Relaxed structures: TiAl on In2AsP(110)

The contact is strained to fit the semiconductor's face, in one or more orientations, and the learned potential PET-MAD chose the terminations. DFT then relaxed each cell, with the semiconductor's middle held.

A periodic cell with two interfaces (Al36As25In47P26Ti46), relaxed in r2SCAN:
180
Lattice="8.4958 0 0 0 12.0019 0 3.5921 -2.2406 38.0857" pbc="T T T"
In 4.248 0.047 1.062
In 8.496 0.047 1.062
P 2.124 1.5 1.062
P 6.372 1.5 1.062
In 4.248 6.048 1.062
In 8.496 6.048 1.062
P 2.124 7.501 1.062
P 6.372 7.501 1.062
In 2.124 2.953 3.185
In 6.372 2.953 3.185
As 4.248 4.501 3.185
As 8.496 4.501 3.185
In 2.124 8.954 3.185
In 6.372 8.954 3.185
As 4.248 10.502 3.185
As 8.496 10.502 3.185
In 4.248 0.047 5.309
In 8.496 0.047 5.309
P 2.124 1.5 5.309
P 6.372 1.5 5.309
In 4.248 6.048 5.309
In 8.496 6.048 5.309
P 2.124 7.501 5.309
P 6.372 7.501 5.309
In 6.342 9.062 7.329
In 6.366 2.924 7.422
As 4.239 4.467 7.43
As 8.47 4.512 7.444
In 2.191 8.967 7.441
As 8.531 10.489 7.413
In 2.092 2.93 7.451
As 4.249 10.607 7.555
In 8.401 0.06 9.518
P 2.143 1.372 9.511
In 4.193 6.037 9.512
P 6.291 7.686 9.52
P 6.351 1.63 9.6
In 8.409 6.066 9.61
P 2.077 7.475 9.563
In 4.323 -0.022 9.914
In 7.226 3.656 11.076
In 1.588 2.719 11.605
In 7.173 10.492 11.56
Ti 6.204 7.056 11.809
As 4.875 4.969 11.926
In 2.354 7.728 12.152
As 8.447 6.511 12.524
In 4.398 11.125 12.723
As 8.298 0.549 13.471
As 9.248 9.768 13.543
P 3.575 1.7 13.621
As 2.371 4.779 13.626
P 5.464 8.511 13.607
P 7.247 3.184 13.712
Ti 4.115 6.502 14.309
Ti 4.871 3.807 14.45
Ti 5.87 1.168 14.547
Ti 9.744 2.537 14.478
Ti 3.102 9.158 14.52
Ti 6.805 10.509 14.543
Ti 2.154 -0.174 14.582
Ti 8.535 5.131 14.627
Ti 7.712 7.845 14.602
Al 1.639 7.135 15.95
Al 4.479 -0.853 16.034
Al 6.29 5.801 16.021
Al 8.257 0.484 16.07
Al 3.539 1.81 16.072
Al 7.268 3.138 16.139
Al 2.573 4.511 16.093
Al 5.396 8.48 16.083
Al 9.197 9.803 16.09
Ti 2.121 -0.192 17.432
Ti 5.885 1.133 17.424
Ti 9.667 2.479 17.397
Ti 4.913 3.798 17.439
Ti 8.703 5.153 17.449
Ti 3.976 6.498 17.395
Ti 7.751 7.806 17.436
Ti 3.057 9.153 17.424
Ti 6.824 10.471 17.421
Al 4.467 -0.865 18.834
Al 8.245 0.481 18.847
Al 6.33 5.811 18.827
Al 10.123 7.152 18.815
Al 3.517 1.809 18.859
Al 7.294 3.142 18.859
Al 2.572 4.485 18.854
Al 5.403 8.473 18.855
Al 9.182 9.813 18.854
Ti 5.878 1.139 20.248
Ti 3.972 6.48 20.25
Ti 3.028 9.137 20.243
Ti 6.834 10.482 20.249
Ti 2.097 -0.191 20.26
Ti 9.654 2.478 20.256
Ti 4.934 3.807 20.255
Ti 8.711 5.149 20.252
Ti 7.776 7.817 20.258
Al 4.464 -0.858 21.633
Al 8.24 0.479 21.647
Al 2.576 4.478 21.646
Al 6.34 5.821 21.638
Al 3.514 1.802 21.669
Al 7.299 3.147 21.671
Al 10.123 7.145 21.677
Al 5.411 8.478 21.676
Al 9.176 9.807 21.672
Ti 3.034 9.151 23.039
Ti 10.562 -0.218 23.092
Ti 5.915 1.152 23.052
Ti 9.64 2.471 23.085
Ti 4.939 3.811 23.054
Ti 8.708 5.153 23.074
Ti 3.97 6.49 23.087
Ti 7.775 7.805 23.092
Ti 6.858 10.483 23.089
Al 4.483 -0.852 24.329
Al 3.517 1.836 24.425
Al 2.583 4.505 24.4
Al 6.326 5.798 24.378
Al 8.224 0.462 24.468
Al 7.291 3.125 24.494
Al 10.137 7.193 24.549
Al 5.421 8.441 24.476
Al 9.178 9.785 24.543
Ti 10.758 -0.067 25.937
Ti 5.761 1.108 25.91
Ti 8.755 5.149 25.908
Ti 3.202 9.197 25.894
Ti 9.748 2.511 25.956
Ti 4.849 3.757 25.989
Ti 4 6.474 26.049
Ti 7.711 7.723 26.024
Ti 6.666 10.381 26.028
P 4.404 -0.858 26.758
P 2.572 4.474 26.823
P 6.35 5.676 26.765
As 8.276 0.444 27.003
In 9.493 9.891 27.482
In 7.668 3.247 27.826
As 5.124 2.518 28.163
In 9.639 6.498 28.286
As 3.32 8.127 28.304
As 7.136 8.967 28.293
In 10.823 1.483 28.599
In 6.002 0.091 28.665
In 5.543 6.821 28.934
P 10.042 -0.571 30.5
In 3.345 3.626 30.475
In 7.824 3.823 30.634
P 9.881 5.347 30.642
In 3.468 9.714 30.577
In 7.994 9.877 30.717
P 5.577 5.134 30.791
P 5.706 -0.948 30.87
In 5.716 0.712 32.777
In 9.964 0.712 32.777
As 3.592 2.261 32.777
As 7.84 2.261 32.777
In 5.716 6.713 32.777
In 9.964 6.713 32.777
As 3.592 8.262 32.777
As 7.84 8.262 32.777
P 5.716 -0.74 34.9
P 9.964 -0.74 34.9
In 3.592 3.808 34.9
In 7.84 3.808 34.9
P 5.716 5.261 34.9
P 9.964 5.261 34.9
In 3.592 9.809 34.9
In 7.84 9.809 34.9
In 5.716 0.712 37.024
In 9.964 0.712 37.024
As 3.592 2.261 37.024
As 7.84 2.261 37.024
In 5.716 6.713 37.024
In 9.964 6.713 37.024
As 3.592 8.262 37.024
As 7.84 8.262 37.024

A periodic cell with two interfaces (Al18As12In24P15Ti27), relaxed in r2SCAN:
96
Lattice="0 6.001 0 -8.4958 0 0 -3.1016 0.1981 40.4953" pbc="T T T"
In -8.496 0.047 1.062
In -4.248 0.047 1.062
P -6.372 1.5 1.062
P -2.124 1.5 1.062
In -6.372 2.953 3.186
In -2.124 2.953 3.186
As -8.496 4.501 3.186
As -4.248 4.501 3.186
In -8.496 0.047 5.309
In -4.248 0.047 5.309
P -6.372 1.5 5.309
P -2.124 1.5 5.309
As -4.267 4.34 7.244
In -2.059 2.929 7.452
As -8.474 4.553 7.516
In -6.428 2.854 7.558
In -4.271 5.931 9.224
In -8.38 0.244 9.642
P -2.168 1.56 9.676
P -6.132 1.6 9.89
In -3.522 3.628 10.954
In -7.604 4.225 11.504
Ti -3.482 0.63 11.835
Ti -5.673 2.237 12.533
As -1.564 5.231 12.515
As -5.565 5.538 13.035
P -8.129 2.334 13.277
P -3.176 2.391 13.39
Ti -1.443 0.894 14.47
Ti -1.289 3.791 14.566
Ti -7.007 0.868 14.847
Ti -6.911 3.895 14.835
Ti -4.212 4.013 14.816
Ti -4.314 0.929 14.956
Al -8.477 5.37 16.649
Al -8.477 2.404 16.714
Al -2.738 2.414 16.721
Al -2.727 5.407 16.67
Al -5.623 2.455 16.782
Al -5.624 5.378 16.813
Ti -9.855 0.891 18.68
Ti -7.056 0.901 18.677
Ti -4.185 0.916 18.665
Ti -9.854 3.902 18.674
Ti -7.045 3.902 18.691
Ti -4.174 3.917 18.707
Al -8.437 2.395 20.634
Al -5.613 2.392 20.637
Al -2.785 2.4 20.632
Al -8.436 5.406 20.638
Al -5.617 5.414 20.634
Al -2.781 5.409 20.635
Ti -9.846 0.897 22.567
Ti -7.029 0.884 22.615
Ti -4.213 0.896 22.594
Ti -9.85 3.909 22.57
Ti -7.027 3.91 22.617
Ti -4.207 3.914 22.59
Al -8.441 2.406 24.512
Al -5.635 2.403 24.533
Al -2.753 2.389 24.478
Al -2.766 5.421 24.509
Al -8.447 5.4 24.59
Al -5.621 5.392 24.578
Ti -9.907 0.921 26.477
Ti -4.108 0.985 26.467
Ti -4.067 3.84 26.459
Ti -9.888 3.892 26.47
Ti -7.148 1.099 26.636
Ti -7.112 3.64 26.67
P -5.686 5.394 27.103
P -5.336 2.37 28.122
As -2.703 5.426 28.237
P -8.826 2.377 28.257
Ti -2.913 2.69 28.722
In -8.366 5.469 28.653
In -5.283 3.087 30.71
In -3.047 4.751 30.793
In -9.421 2.874 30.943
As -7.443 4.628 30.96
P -5.257 1.749 32.996
In -7.314 0.227 33.072
In -3.139 0.28 33.061
P -9.447 1.614 33.148
In -9.473 3.151 35.186
In -5.226 3.151 35.186
As -7.349 4.699 35.186
As -3.102 4.699 35.186
In -7.349 0.245 37.31
In -3.102 0.245 37.31
P -9.473 1.699 37.31
P -5.226 1.699 37.31
In -9.473 3.151 39.433
In -5.226 3.151 39.433
As -7.349 4.699 39.433
As -3.102 4.699 39.433

A periodic cell with two interfaces (Al36As24In49P30Ti45), relaxed in r2SCAN:
184
Lattice="8.4958 0 0 0 12.0019 0 -2.4405 -1.786 39.1835" pbc="T T T"
In 0 0.047 1.062
In 4.248 0.047 1.062
P 2.124 1.5 1.062
P 6.372 1.5 1.062
In 0 6.048 1.062
In 4.248 6.048 1.062
P 2.124 7.501 1.062
P 6.372 7.501 1.062
In 2.124 2.953 3.186
In 6.372 2.953 3.186
As 0 4.501 3.186
As 4.248 4.501 3.186
In 2.124 8.954 3.186
In 6.372 8.954 3.186
As 0 10.502 3.186
As 4.248 10.502 3.186
In 0 0.047 5.309
In 4.248 0.047 5.309
P 2.124 1.5 5.309
P 6.372 1.5 5.309
In 0 6.048 5.309
In 4.248 6.048 5.309
P 2.124 7.501 5.309
P 6.372 7.501 5.309
In 2.149 2.994 7.426
In 6.379 3.018 7.381
As 4.219 10.394 7.369
As -0.008 10.474 7.435
As 0.02 4.548 7.47
As 4.259 4.573 7.468
In 2.076 8.895 7.455
In 6.383 8.91 7.467
P 6.337 1.375 9.325
In 4.234 -0.052 9.442
In 0.035 0.087 9.499
P 2.168 1.472 9.501
In 4.233 6.146 9.604
In -0.015 6.013 9.679
P 2.089 7.554 9.684
P 6.398 7.558 9.708
In 6.077 2.677 11.475
As 4.117 4.405 11.54
As -0.211 4.138 11.582
In 2.046 2.765 11.747
In 6.602 9.219 11.719
In 2.161 9.261 11.651
As 4.395 10.753 11.786
As 0.132 10.9 11.842
In 4.812 0.862 13.543
In -0.85 5.09 13.916
In 4.751 5.141 13.954
P 2.15 1.093 14.229
P 1.727 8.991 14.372
P 7.418 1.008 14.464
P 1.976 5.045 14.528
P -0.636 9.04 14.454
Ti 0.534 11.306 14.521
P 4.75 9.078 14.56
Ti 0.545 2.847 15.283
Ti 3.323 2.945 15.348
Ti 6.265 7.267 15.266
Ti 6.172 2.855 15.36
Ti 3.339 7.164 15.429
Ti 3.283 10.883 15.373
Ti 0.603 6.981 15.45
Ti 6.274 10.891 15.481
Al 1.967 0.897 16.803
Al 4.782 0.906 16.838
Al -0.873 4.943 16.802
Al 4.818 4.992 16.796
Al -0.868 0.906 16.878
Al 1.97 4.956 16.912
Al -0.831 8.997 16.96
Al 1.973 9.007 16.972
Al 4.802 8.993 16.985
Ti 0.563 2.89 18.172
Ti 3.4 2.943 18.203
Ti 6.218 2.972 18.219
Ti 6.237 6.944 18.219
Ti 0.568 6.998 18.244
Ti 0.571 10.981 18.222
Ti 3.399 6.958 18.264
Ti 3.395 10.983 18.276
Ti 6.228 10.961 18.3
Al 1.977 0.954 19.646
Al -0.844 4.946 19.62
Al 1.974 4.942 19.649
Al 4.814 4.956 19.635
Al -0.851 0.958 19.668
Al 4.816 0.963 19.657
Al -0.857 8.964 19.69
Al 1.985 8.974 19.685
Al 4.818 8.958 19.701
Ti 0.57 2.96 21.025
Ti 3.399 2.956 21.042
Ti 6.226 2.957 21.05
Ti 0.565 6.95 21.048
Ti 3.396 6.945 21.068
Ti 6.23 6.94 21.065
Ti 0.567 10.958 21.062
Ti 3.403 10.973 21.093
Ti 6.227 10.97 21.108
Al -0.86 0.963 22.448
Al 1.982 0.957 22.444
Al -0.857 4.951 22.448
Al 4.819 0.963 22.514
Al 1.973 4.948 22.467
Al 4.819 4.96 22.457
Al 4.818 8.944 22.48
Al -0.861 8.95 22.474
Al 1.976 8.962 22.491
Ti 6.209 -1.067 23.936
Ti 0.566 -1.024 23.861
Ti 3.396 -1.049 23.904
Ti 0.568 2.934 23.859
Ti 3.387 2.955 23.864
Ti 6.218 2.975 23.912
Ti 0.566 6.958 23.874
Ti 3.374 6.962 23.864
Ti 6.237 6.952 23.94
Al -0.896 0.953 25.18
Al 2.025 0.952 25.214
Al -0.851 4.95 25.221
Al 4.784 4.972 25.235
Al 4.829 0.978 25.339
Al 1.949 4.942 25.269
Al 4.798 8.921 25.271
Al -0.859 8.964 25.261
Al 1.941 8.975 25.291
Ti 0.552 -0.927 26.715
Ti 0.551 2.854 26.694
Ti 3.387 2.986 26.706
Ti 3.418 -1.044 26.805
Ti 0.503 6.955 26.757
Ti 3.306 6.957 26.788
Ti 6.145 -1.053 26.893
Ti 6.198 3.066 26.952
Ti 6.159 6.841 27.058
P -1.029 0.931 27.555
P -0.661 4.853 27.617
P 4.553 4.958 27.633
P 4.64 8.903 27.699
As 2.121 0.966 27.844
As -0.764 9.089 27.789
In 1.997 4.031 28.923
As 1.902 6.802 28.943
In 1.947 9.47 28.86
In 4.66 0.381 29.179
As 5.85 2.753 29.577
In -0.769 6.657 29.664
In -0.165 1.685 30.051
In 5.105 7.854 30.179
P -0.345 -0.328 31.73
P 3.909 -0.214 31.693
In 1.828 4.258 31.729
P 3.94 5.912 31.678
In 5.952 10.228 31.711
In 1.832 10.274 31.686
In 5.851 4.254 31.771
P -0.397 5.551 31.905
In -0.317 1.167 33.874
In 3.931 1.167 33.874
As 1.807 2.715 33.874
As 6.055 2.715 33.874
In -0.317 7.168 33.874
In 3.931 7.168 33.874
As 1.807 8.716 33.874
As 6.055 8.716 33.874
P -0.317 -0.286 35.998
P 3.931 -0.286 35.998
In 1.807 4.262 35.998
In 6.055 4.262 35.998
P -0.317 5.715 35.998
P 3.931 5.715 35.998
In 1.807 10.263 35.998
In 6.055 10.263 35.998
In -0.317 1.167 38.122
In 3.931 1.167 38.122
As 1.807 2.715 38.122
As 6.055 2.715 38.122
In -0.317 7.168 38.122
In 3.931 7.168 38.122
As 1.807 8.716 38.122
As 6.055 8.716 38.122

A periodic cell with two interfaces (Al30As17In36P22Ti42), relaxed in r2SCAN:
147
Lattice="0 6.001 0 -12.7437 0 0 -1.3927 -2.8051 39.7095" pbc="T T T"
In -12.744 0.047 1.062
In -8.496 0.047 1.062
In -4.248 0.047 1.062
P -10.62 1.5 1.062
P -6.372 1.5 1.062
P -2.124 1.5 1.062
In -10.62 2.953 3.186
In -6.372 2.953 3.186
In -2.124 2.953 3.186
As -12.744 4.501 3.186
As -8.496 4.501 3.186
As -4.248 4.501 3.186
In -12.744 0.047 5.309
In -8.496 0.047 5.309
In -4.248 0.047 5.309
P -10.62 1.5 5.309
P -6.372 1.5 5.309
P -2.124 1.5 5.309
In -10.605 2.965 7.373
In -6.358 3.027 7.369
As -12.77 4.453 7.413
In -2.144 2.898 7.485
As -8.505 4.58 7.501
As -4.233 4.587 7.502
P -10.643 1.373 9.404
In -8.325 0.244 9.622
P -6.303 1.808 9.619
P -2.138 1.546 9.742
In -12.481 -0.541 9.83
In -4.285 0.072 9.807
As -11.522 2.956 10.842
In -3.304 3.507 10.979
In -7.21 3.847 11.154
Ti -0.697 1.33 11.856
In -5.425 -0.24 12.79
In -9.819 3.588 12.807
In -1.281 4.583 12.784
As -11.531 -0.084 13.277
P -2.647 0.926 13.408
As -6.574 2.354 13.37
P -8.841 1.084 13.464
P -3.922 3.508 13.584
P -12.635 2.478 13.748
Ti -9.493 -0.654 15.135
Ti -0.716 0.533 15.095
Ti -3.265 -0.729 15.159
Ti -7.007 0.524 15.229
Ti -10.826 1.684 15.247
Ti -4.484 1.699 15.181
Ti -1.949 2.873 15.172
Ti -5.825 4.08 15.225
Ti -12.053 4.2 15.219
Ti -8.361 2.897 15.287
Al -1.3 4.715 17.213
Al -11.501 -0.065 17.273
Al -5.118 -0.102 17.253
Al -8.953 1.1 17.291
Al -2.572 1.098 17.252
Al -12.784 2.312 17.256
Al -6.391 2.3 17.28
Al -10.227 3.536 17.268
Al -3.847 3.495 17.257
Al -7.675 4.718 17.265
Ti -9.582 -0.687 19.334
Ti -3.207 -0.698 19.323
Ti -7.031 0.502 19.306
Ti -10.876 1.72 19.317
Ti -4.482 1.698 19.306
Ti -8.308 2.92 19.298
Ti -1.942 2.911 19.306
Ti -12.139 4.129 19.31
Ti -5.755 4.106 19.3
Ti -13.42 0.513 19.355
Al -7.674 -1.292 21.395
Al -1.306 -1.292 21.399
Al -11.491 -0.083 21.389
Al -5.13 -0.092 21.404
Al -8.943 1.117 21.39
Al -2.58 1.116 21.4
Al -12.764 2.319 21.392
Al -6.403 2.307 21.393
Al -10.223 3.51 21.39
Al -3.857 3.507 21.402
Ti -13.379 0.513 23.447
Ti -9.601 -0.689 23.463
Ti -3.201 -0.689 23.469
Ti -7.07 0.506 23.483
Ti -10.851 1.713 23.481
Ti -4.494 1.714 23.491
Ti -8.329 2.914 23.486
Ti -1.912 2.911 23.484
Ti -12.117 4.116 23.458
Ti -5.784 4.108 23.489
Al -1.253 -1.273 25.512
Al -5.149 -0.09 25.467
Al -2.537 1.118 25.493
Al -6.438 2.297 25.512
Al -3.839 3.521 25.48
Al -7.712 -1.299 25.556
Al -11.49 -0.093 25.594
Al -8.973 1.106 25.562
Al -12.74 2.323 25.561
Al -10.231 3.516 25.574
Ti -4.485 1.707 27.445
Ti -5.733 -1.916 27.505
Ti -3.212 -0.639 27.457
Ti -1.983 2.923 27.526
Ti -7.039 0.483 27.574
Ti -12.191 -1.929 27.73
Ti -9.622 -0.701 27.714
Ti -13.39 0.544 27.661
Ti -10.797 1.733 27.718
Ti -8.28 2.906 27.662
P -5.064 -0.203 29.132
P -1.54 -1.231 29.178
P -10.158 3.541 29.368
As -12.821 2.229 29.548
As -8.81 1.152 29.598
In -6.042 2.25 29.769
In -7.602 -1.236 29.857
In -2.772 1.25 29.922
In -11.597 -0.155 30.043
Ti -3.63 -1.937 30.088
In -1.428 3.11 32.109
In -9.959 3.234 32.176
P -12.066 -1.274 32.299
P -3.534 -1.271 32.34
In -5.623 3.199 32.348
P -7.767 -1.423 32.376
In -12.013 0.148 34.4
In -7.765 0.148 34.4
In -3.517 0.148 34.4
As -9.889 1.696 34.4
As -5.641 1.696 34.4
As -1.393 1.696 34.4
P -12.013 -1.305 36.524
P -7.765 -1.305 36.524
P -3.517 -1.305 36.524
In -9.889 3.243 36.524
In -5.641 3.243 36.524
In -1.393 3.243 36.524
In -12.013 0.148 38.648
In -7.765 0.148 38.648
In -3.517 0.148 38.648
As -9.889 1.696 38.648
As -5.641 1.696 38.648
As -1.393 1.696 38.648
